Relaxed structures: F-43m BAs(110) on F-43m ZnS(110)

4 cells of BAs(110) on 3 of ZnS(110), with [1-10] along [1-1-2]; the film is strained by −2.7% and −2.7% in the plane and +1.0% along its normal. The learned potential PET-MAD placed the film on the substrate, for up to three pairs of terminations. DFT then relaxed up to 6 Å on each side of the interface, with the rest of the substrate held and the rest of the film rigid, and the same atoms of each slab alone.

The strained slab of F-43m BAs(110) alone (56 As and 56 B atoms), relaxed in r2SCAN+rVV10:
112
Lattice="3.7975 5.3705 0 -7.595 5.3705 0 0 0 35.84" pbc="T T F"
As -1.459 3.967 6.606
As -5.256 6.652 6.606
As 0.44 6.652 6.606
As -3.358 9.338 6.607
B -1.589 2.046 7.174
B -5.387 4.731 7.174
B 0.309 4.731 7.174
B -3.488 7.416 7.174
As -0.399 1.205 8.535
As -4.197 3.891 8.535
As 1.499 3.891 8.535
B -2.288 4.555 8.512
As -2.298 6.576 8.535
B -6.086 7.24 8.512
B -0.39 7.24 8.512
B -4.187 9.925 8.512
As -1.354 3.895 10.226
As -5.152 6.58 10.226
As 0.544 6.58 10.226
As -3.253 9.266 10.226
B -1.34 1.871 10.257
B -5.137 4.556 10.257
B 0.559 4.556 10.257
B -3.239 7.241 10.257
As -0.399 1.208 11.945
As -4.196 3.893 11.945
As 1.5 3.893 11.945
B -2.283 4.552 11.946
As -2.298 6.578 11.945
B -6.08 7.237 11.946
B -0.384 7.237 11.946
B -4.181 9.923 11.946
B -1.333 1.867 13.653
As -1.348 3.893 13.652
B -5.131 4.552 13.653
B 0.566 4.552 13.653
As -5.146 6.578 13.652
As 0.551 6.578 13.652
B -3.232 7.237 13.653
As -3.247 9.263 13.652
As -0.399 1.208 15.359
As -4.196 3.893 15.359
As 1.5 3.893 15.359
B -2.283 4.552 15.36
As -2.298 6.578 15.359
B -6.08 7.237 15.36
B -0.384 7.237 15.36
B -4.181 9.923 15.36
B -1.333 1.867 17.066
As -1.348 3.893 17.066
B -5.131 4.552 17.066
B 0.566 4.552 17.066
As -5.146 6.578 17.066
As 0.551 6.578 17.066
B -3.232 7.237 17.066
As -3.247 9.263 17.066
As -0.399 1.208 18.773
As -4.196 3.893 18.773
As 1.5 3.893 18.773
B -2.283 4.552 18.773
As -2.298 6.578 18.773
B -6.08 7.237 18.773
B -0.384 7.237 18.773
B -4.181 9.923 18.773
B -1.333 1.867 20.48
As -1.348 3.893 20.479
B -5.131 4.552 20.48
B 0.566 4.552 20.48
As -5.146 6.578 20.479
As 0.551 6.578 20.479
B -3.232 7.237 20.48
As -3.247 9.263 20.479
As -0.399 1.208 22.186
As -4.196 3.893 22.186
As 1.5 3.893 22.186
B -2.283 4.552 22.187
As -2.298 6.578 22.186
B -6.08 7.237 22.187
B -0.384 7.237 22.187
B -4.181 9.923 22.187
B -1.333 1.867 23.894
As -1.348 3.893 23.893
B -5.131 4.552 23.894
B 0.566 4.552 23.894
As -5.146 6.578 23.893
As 0.551 6.578 23.893
B -3.232 7.237 23.894
As -3.247 9.263 23.893
As -0.4 1.214 25.604
As -4.198 3.9 25.604
As 1.498 3.899 25.604
B -2.282 4.557 25.579
As -2.299 6.585 25.604
B -6.08 7.242 25.579
B -0.383 7.242 25.579
B -4.181 9.927 25.579
B -1.335 1.873 27.33
As -1.343 3.894 27.299
B -5.132 4.558 27.33
B 0.564 4.558 27.33
As -5.14 6.579 27.299
As 0.556 6.579 27.299
B -3.233 7.244 27.33
As -3.242 9.265 27.299
B 1.271 2.039 28.656
B -2.527 4.724 28.656
B 3.17 4.724 28.656
B -0.628 7.409 28.656
As -0.494 1.275 29.218
As -4.292 3.961 29.218
As 1.404 3.961 29.218
As -2.393 6.646 29.218
